Relaxed point defects in In2TiO5 (Pnma)

Each is one defect in a periodic cell, named by the atoms that it adds and removes. Nearby atoms may have rearranged, and its site needn't be the most stable one. Unless it was free, the lattice is the bulk crystal's, which may come from another functional.

La in place of one Ti atom (In32LaO80Ti15, charge +1), loosely relaxed in r2SCAN:
128
Lattice="7.2769 -7.0006 0 7.2769 7.0006 0 0 0 14.9539" pbc="T T T"
O 13.447 0.867 0.041
O 6.12 4.359 0.015
O 6.128 -2.555 0.066
O 6.089 0.851 0.069
O 11.429 -0.848 0.608
O 11.482 2.61 0.617
O 4.026 2.629 0.797
Ti 4.475 -2.652 1.104
Ti 11.698 -2.603 1.079
O 3.918 -0.873 1.078
Ti 4.462 0.884 1.124
Ti 11.741 0.88 1.122
In 8.023 -2.566 1.196
In 7.988 0.888 1.23
In 7.981 -6.083 1.29
In 7.899 4.345 1.283
O 9.919 4.177 2.121
O 9.993 -2.472 2.188
O 9.999 0.918 2.192
O 2.612 0.987 2.424
O 7.692 -4.263 2.493
O 7.69 -0.823 2.596
O 12.723 0.861 2.639
O 7.685 2.589 2.624
O 5.418 4.367 2.622
O 5.294 -2.633 2.739
O 5.363 0.877 2.707
O 7.804 6.143 2.688
In 2.67 -1.021 3.19
In 9.723 -4.12 3.484
In 9.674 -0.723 3.535
In 9.668 2.631 3.564
In 13.258 -0.94 3.838
In 6.074 -4.405 3.902
In 5.991 -0.868 3.875
In 5.954 2.589 3.864
O 9.089 4.497 4.735
O 9.103 -2.293 4.781
O 11.36 -0.893 4.836
O 9.041 0.979 4.821
O 11.384 2.624 4.837
O 8.136 -4.609 4.879
O 3.969 -0.76 4.855
O 4.008 2.586 4.892
O 13.534 0.717 5.183
O 6.404 0.853 5.241
O 6.345 4.245 5.179
O 6.336 -2.551 5.258
La 1.196 0.358 5.991
In 4.323 -2.662 6.18
In 11.597 -2.618 6.198
Ti 8.071 -2.524 6.226
In 11.677 0.837 6.214
Ti 8.088 4.198 6.228
O 8.256 -4.425 6.342
In 4.671 0.878 6.435
Ti 8.1 0.889 6.374
O 7.845 -0.839 6.892
O 7.688 2.605 6.976
O 7.448 5.676 6.989
O 9.785 -2.625 7.44
O 9.812 0.871 7.407
O 9.778 4.334 7.379
O 4.778 -4.427 7.548
O 4.824 -1.072 7.522
O 2.843 0.823 7.529
O 12.052 -0.9 7.581
O 4.842 2.766 7.582
O 6.896 -2.777 8.024
O 6.926 -6.094 8.075
O 6.532 0.782 8.135
Ti 6.537 -0.993 8.631
Ti 6.458 -4.439 8.674
In 10.201 -0.898 8.743
In 10.213 2.583 8.738
Ti 6.469 6.16 8.671
In 2.976 2.627 8.776
Ti 6.461 2.58 8.774
In 3.082 -0.92 8.859
O 6.673 4.351 8.999
O 8.229 -4.382 9.7
O 8.19 -0.925 9.708
O 1.018 -0.801 9.678
O 8.235 2.445 9.702
O 3.159 -2.694 10.115
O 10.495 -2.632 10.119
O 5.467 -0.986 10.139
O 10.464 0.84 10.114
O 5.5 -4.383 10.197
O 12.784 -0.728 10.228
O 3.2 0.859 10.185
O 5.456 2.461 10.28
In 8.421 4.361 10.907
In 1.239 0.867 11.047
In 8.539 -2.672 11.07
In 8.552 0.831 11.092
In 4.933 4.38 11.312
In 4.858 -2.65 11.414
In 4.864 0.802 11.448
In 12.135 0.893 11.423
O 6.833 -6.117 12.34
O 9.168 -4.405 12.266
O 6.831 -2.651 12.338
O 1.817 -0.917 12.272
O 9.144 -0.923 12.253
O 9.121 2.666 12.251
O 6.821 4.373 12.289
O 6.844 0.841 12.352
O 4.56 -4.369 12.742
O 11.847 -0.898 12.742
O 4.559 -0.9 12.764
O 4.575 2.627 12.789
In 6.596 -0.887 13.65
In 6.57 2.625 13.641
In 6.564 -4.387 13.693
In 6.573 6.129 13.667
Ti 2.755 -0.889 13.795
Ti 10.16 -0.879 13.771
Ti 2.86 2.601 13.799
Ti 10.087 2.653 13.78
O 10.342 0.895 14.199
O 3.182 -2.595 14.296
O 10.366 -2.638 14.297
O 3.169 0.832 14.317
O 8.389 -4.371 14.858
O 1.092 -0.89 14.926
O 8.39 -0.841 14.868
O 8.357 2.631 14.869

La in place of one Ti atom (In32LaO80Ti15, charge +3), loosely relaxed in r2SCAN:
128
Lattice="7.2769 -7.0006 0 7.2769 7.0006 0 0 0 14.9539" pbc="T T T"
O 6.167 -2.612 0.1
O 6.157 0.876 0.07
O 13.451 0.862 0.086
O 6.166 4.359 0.064
O 11.44 -0.9 0.618
O 4.109 2.622 0.653
O 11.487 2.614 0.734
O 4.141 -0.879 0.751
Ti 11.733 -2.643 1.104
Ti 11.709 0.839 1.107
Ti 4.455 0.881 1.118
In 8.071 -6.147 1.207
Ti 4.462 -2.631 1.16
In 8.064 -2.595 1.201
In 8.049 4.329 1.232
In 8.022 0.886 1.268
O 10.015 -2.565 2.196
O 10.013 0.895 2.247
O 2.735 0.875 2.252
O 10.033 4.321 2.264
O 7.794 -4.337 2.498
O 7.791 6.031 2.534
O 7.776 -0.846 2.631
O 12.667 0.726 2.675
O 5.413 0.916 2.68
O 7.773 2.611 2.674
O 5.382 4.295 2.681
O 5.432 -2.627 2.757
In 9.723 -4.298 3.465
In 2.43 -0.926 3.525
In 6.019 -4.497 3.605
In 9.76 -0.808 3.557
In 9.704 2.631 3.622
In 13.387 -1.015 3.798
In 6.023 -0.823 3.777
In 6.038 2.597 3.883
O 1.365 0.835 4.52
O 7.183 -6.215 4.63
O 9.188 -2.474 4.784
O 4.118 -0.821 4.837
O 11.526 -0.792 4.845
O 4.05 2.524 4.844
O 11.514 2.555 4.845
O 9.236 0.915 4.943
O 9.199 4.395 4.926
O 6.491 0.806 5.239
O 6.386 4.313 5.232
O 6.888 -3.761 5.475
O 6.342 -2.399 5.502
In 11.611 -2.691 6.162
In 4.145 -2.625 6.175
Ti 8.231 -2.501 6.344
In 4.615 0.808 6.309
In 11.382 0.871 6.268
Ti 8.104 0.941 6.398
Ti 8.031 4.488 6.402
La 8.212 -5.635 6.753
O 7.805 2.663 6.887
O 7.636 6.193 6.852
O 8.168 -0.851 6.982
O 9.599 -3.405 7.228
O 4.883 -1.052 7.516
O 11.787 -0.997 7.507
O 4.896 2.655 7.453
O 9.699 4.471 7.54
O 4.625 -4.249 7.579
O 2.914 0.775 7.581
O 9.75 0.987 7.606
O 6.332 -6.031 8.133
O 6.94 -2.782 8.052
O 6.7 0.801 8.111
O 6.699 4.391 8.215
Ti 6.536 -0.979 8.618
Ti 6.531 2.602 8.622
Ti 6.478 6.143 8.653
Ti 6.24 -4.317 8.81
In 10.124 2.709 8.837
In 3.074 -0.919 8.865
In 10.243 -0.748 8.932
In 3.26 2.54 8.927
O 8.087 -4.531 9.619
O 8.213 -0.895 9.73
O 0.849 -0.799 9.674
O 8.122 2.626 9.776
O 10.414 -2.63 10.057
O 5.51 -0.965 10.129
O 12.647 -0.852 10.128
O 5.343 2.589 10.075
O 3.131 -2.602 10.213
O 3.184 0.801 10.234
O 10.429 0.959 10.229
O 5.344 -4.299 10.322
In 8.473 -2.67 11.035
In 1.2 0.874 11.08
In 8.503 0.876 11.141
In 8.465 4.404 11.101
In 4.896 0.849 11.429
In 4.85 4.377 11.373
In 4.821 -2.591 11.519
In 12.121 0.866 11.476
O 9.167 -4.369 12.192
O 9.143 -0.904 12.247
O 1.858 -0.883 12.259
O 9.118 2.655 12.3
O 6.776 4.384 12.321
O 6.795 -6.131 12.356
O 6.817 -2.637 12.357
O 6.809 0.874 12.354
O 11.828 -0.894 12.741
O 4.572 2.629 12.716
O 4.552 -4.378 12.816
O 4.576 -0.865 12.774
In 6.545 -4.38 13.731
In 6.567 -0.882 13.722
In 6.543 2.63 13.706
In 6.53 6.119 13.719
Ti 2.808 -0.882 13.81
Ti 10.11 -0.884 13.79
Ti 2.832 2.616 13.765
Ti 10.109 2.63 13.819
O 3.134 -2.627 14.331
O 10.36 -2.637 14.253
O 3.128 0.86 14.269
O 10.381 0.878 14.301
O 8.408 -4.393 14.83
O 1.121 -0.895 14.858
O 8.4 -0.85 14.885
O 8.385 2.613 14.908

La in place of one Ti atom (In32LaO80Ti15, atomic moments summing to 0.9 μB), loosely relaxed in r2SCAN:
128
Lattice="7.2769 -7.0006 0 7.2769 7.0006 0 0 0 14.9539" pbc="T T T"
O 6.171 -2.64 0.041
O 13.433 0.873 0.023
O 6.172 4.386 0.041
O 6.183 0.873 0.066
O 4.178 -0.876 0.649
O 11.448 -0.876 0.634
O 11.451 2.623 0.633
O 4.176 2.621 0.653
Ti 4.446 -2.625 1.095
Ti 11.726 -2.628 1.094
Ti 4.46 0.872 1.14
Ti 11.691 0.875 1.098
In 8.051 0.874 1.22
In 7.964 -6.129 1.27
In 8.007 -2.64 1.255
In 8.01 4.385 1.256
O 2.716 0.871 2.088
O 10.016 -2.612 2.185
O 10.014 0.875 2.236
O 10.017 4.358 2.19
O 5.449 -2.604 2.627
O 7.761 -0.867 2.616
O 12.735 0.873 2.588
O 7.759 2.613 2.617
O 5.447 4.353 2.629
O 7.774 -4.394 2.66
O 5.38 0.872 2.711
O 7.776 6.138 2.659
In 9.825 -4.363 3.487
In 2.546 -0.895 3.497
In 9.675 -0.888 3.577
In 9.669 2.634 3.584
In 5.966 -4.335 3.792
In 13.25 -0.919 3.795
In 6.09 -0.9 3.888
In 6.089 2.645 3.886
O 9.088 -2.689 4.737
O 2.403 0.873 4.677
O 9.079 4.433 4.742
O 4.222 -1.027 4.839
O 11.355 -0.924 4.82
O 11.352 2.671 4.822
O 4.219 2.771 4.83
O 9.113 0.868 4.858
O 13.373 0.873 5.063
O 6.439 -2.694 5.223
O 6.39 0.872 5.22
O 6.435 4.438 5.222
In 4.311 0.878 6.065
La 8.027 -6.107 6.187
In 11.454 0.871 6.152
In 4.516 -2.652 6.319
Ti 8.168 -2.592 6.284
In 11.79 -2.606 6.307
Ti 8.158 4.347 6.291
Ti 8.017 0.871 6.373
O 7.76 -0.916 6.841
O 7.778 2.652 6.83
O 7.808 -4.135 7.138
O 7.825 5.915 7.112
O 9.886 -2.579 7.404
O 9.882 4.326 7.408
O 4.727 -4.497 7.521
O 4.706 -0.767 7.528
O 12.015 -0.772 7.516
O 2.651 0.874 7.532
O 9.703 0.864 7.469
O 4.719 2.532 7.52
O 6.761 0.874 8.113
O 6.272 -2.579 8.208
O 6.352 4.332 8.202
O 6.68 -6.121 8.3
Ti 6.455 -4.356 8.687
In 10.204 -0.867 8.747
Ti 6.431 -0.845 8.679
Ti 6.428 2.595 8.672
In 10.192 2.608 8.744
Ti 6.462 6.107 8.676
In 2.916 -0.917 8.776
In 2.929 2.664 8.776
O 8.178 -4.328 9.748
O 8.161 -0.913 9.692
O 8.163 2.646 9.696
O 8.178 6.08 9.746
O 3.173 -2.645 10.125
O 10.45 -2.609 10.126
O 10.42 0.87 10.123
O 5.465 -4.378 10.231
O 12.742 -0.877 10.219
O 5.45 -0.816 10.209
O 3.135 0.875 10.152
O 5.445 2.572 10.203
In 8.516 -2.618 11.084
In 1.209 0.873 11.056
In 8.48 0.872 11.05
In 8.514 4.362 11.077
In 4.879 -2.62 11.378
In 4.822 0.877 11.439
In 12.134 0.872 11.379
In 4.881 4.37 11.379
O 6.81 -6.127 12.323
O 9.124 -4.375 12.271
O 6.816 -2.622 12.333
O 1.847 -0.881 12.27
O 9.128 -0.863 12.254
O 6.804 0.874 12.338
O 9.125 2.609 12.256
O 6.817 4.37 12.331
O 4.559 -0.903 12.748
O 11.827 -0.868 12.748
O 4.561 2.651 12.747
O 11.825 2.615 12.75
In 6.56 -4.382 13.68
In 6.552 -0.878 13.698
In 6.556 2.626 13.697
In 6.56 6.128 13.679
Ti 2.825 -0.874 13.799
Ti 10.118 -0.88 13.784
Ti 2.825 2.622 13.801
Ti 10.118 2.625 13.782
O 3.148 0.874 14.213
O 3.096 -2.629 14.279
O 10.38 -2.625 14.275
O 10.326 0.873 14.301
O 8.395 -4.386 14.898
O 1.117 -0.868 14.897
O 8.391 -0.895 14.892
O 8.391 2.642 14.894

La in place of one Ti atom (In32LaO80Ti15, charge +2, atomic moments summing to 0.9 μB), loosely relaxed in r2SCAN:
128
Lattice="7.2769 -7.0006 0 7.2769 7.0006 0 0 0 14.9539" pbc="T T T"
O 13.46 0.853 0.019
O 6.115 4.319 0.033
O 6.128 -2.539 0.066
O 6.096 0.852 0.07
O 11.469 -0.865 0.598
O 11.535 2.603 0.595
O 3.973 2.615 0.879
Ti 4.48 -2.657 1.069
Ti 11.717 -2.615 1.088
O 3.867 -0.871 1.088
Ti 4.492 0.883 1.107
Ti 11.718 0.867 1.127
In 8.005 -2.556 1.208
In 8.018 0.883 1.237
In 7.922 -6.098 1.347
In 7.906 4.309 1.275
O 9.92 4.101 2.117
O 9.981 -2.438 2.171
O 10.027 0.911 2.203
O 2.526 0.961 2.524
O 7.712 -4.223 2.599
O 7.696 -0.824 2.609
O 12.786 0.861 2.596
O 7.665 2.575 2.641
O 5.265 -2.59 2.731
O 5.335 0.87 2.713
O 5.383 4.354 2.664
O 7.811 6.077 2.686
In 2.73 -1.09 3.1
In 9.759 -4.099 3.431
In 9.682 -0.752 3.55
In 9.615 2.638 3.626
In 13.283 -0.944 3.844
In 5.992 -4.357 3.857
In 5.997 -0.851 3.894
In 5.952 2.586 3.903
O 9.189 -2.392 4.825
O 3.928 -0.776 4.845
O 11.393 -0.832 4.838
O 9.046 0.925 4.767
O 9.022 4.507 4.837
O 3.968 2.551 4.891
O 11.364 2.619 4.855
O 13.649 0.796 5.096
O 8.029 -4.447 5.152
O 6.401 0.851 5.233
O 6.307 -2.533 5.268
O 6.298 4.281 5.252
La 1.541 0.343 5.602
In 4.273 -2.647 6.18
In 11.549 -2.633 6.188
Ti 8.023 -2.573 6.297
Ti 8.171 0.875 6.339
In 11.786 0.856 6.262
Ti 7.984 4.318 6.367
In 4.737 0.859 6.497
O 8.11 -4.564 6.561
O 7.832 -0.866 6.822
O 7.773 2.555 6.883
O 7.666 6.048 6.857
O 9.74 -2.674 7.436
O 9.842 0.845 7.396
O 9.751 4.35 7.437
O 4.823 -1.08 7.549
O 12.042 -0.931 7.533
O 2.82 0.781 7.456
O 4.754 -4.364 7.55
O 4.789 2.728 7.583
O 6.911 -2.745 8.047
O 6.542 0.797 8.124
O 6.656 -6.087 8.226
O 6.804 4.329 8.277
Ti 6.535 -0.981 8.647
Ti 6.512 6.127 8.623
Ti 6.41 -4.401 8.729
In 10.23 -0.919 8.741
Ti 6.499 2.592 8.692
In 10.19 2.601 8.731
In 2.996 -0.938 8.799
In 2.943 2.593 8.752
O 8.207 -4.413 9.698
O 0.957 -0.872 9.702
O 8.218 -0.901 9.685
O 8.215 2.532 9.711
O 3.172 -2.662 10.137
O 10.465 -2.662 10.116
O 3.203 0.846 10.142
O 10.477 0.842 10.094
O 5.461 -4.351 10.242
O 5.53 -0.965 10.173
O 12.787 -0.908 10.17
O 5.526 2.582 10.229
In 1.244 0.849 11.041
In 8.496 4.36 11.026
In 8.531 -2.672 11.061
In 8.559 0.841 11.067
In 4.844 -2.629 11.45
In 4.886 0.839 11.395
In 12.167 0.837 11.362
In 4.887 4.353 11.368
O 6.825 -6.149 12.303
O 9.145 -4.42 12.282
O 6.835 -2.663 12.344
O 1.843 -0.896 12.29
O 9.139 -0.915 12.253
O 6.848 0.856 12.328
O 9.143 2.635 12.262
O 6.829 4.371 12.321
O 11.84 -0.894 12.725
O 11.841 2.596 12.746
O 4.569 -0.873 12.768
O 4.569 2.606 12.771
In 6.61 -0.882 13.625
In 6.587 2.614 13.633
In 6.566 -4.413 13.682
In 6.566 6.12 13.682
Ti 2.764 -0.882 13.831
Ti 10.155 -0.887 13.772
Ti 2.831 2.593 13.814
Ti 10.132 2.627 13.784
O 10.39 -2.65 14.286
O 3.2 -2.604 14.293
O 3.185 0.841 14.333
O 10.343 0.876 14.25
O 8.377 -4.374 14.898
O 1.096 -0.908 14.934
O 8.389 -0.848 14.863
O 8.369 2.613 14.871
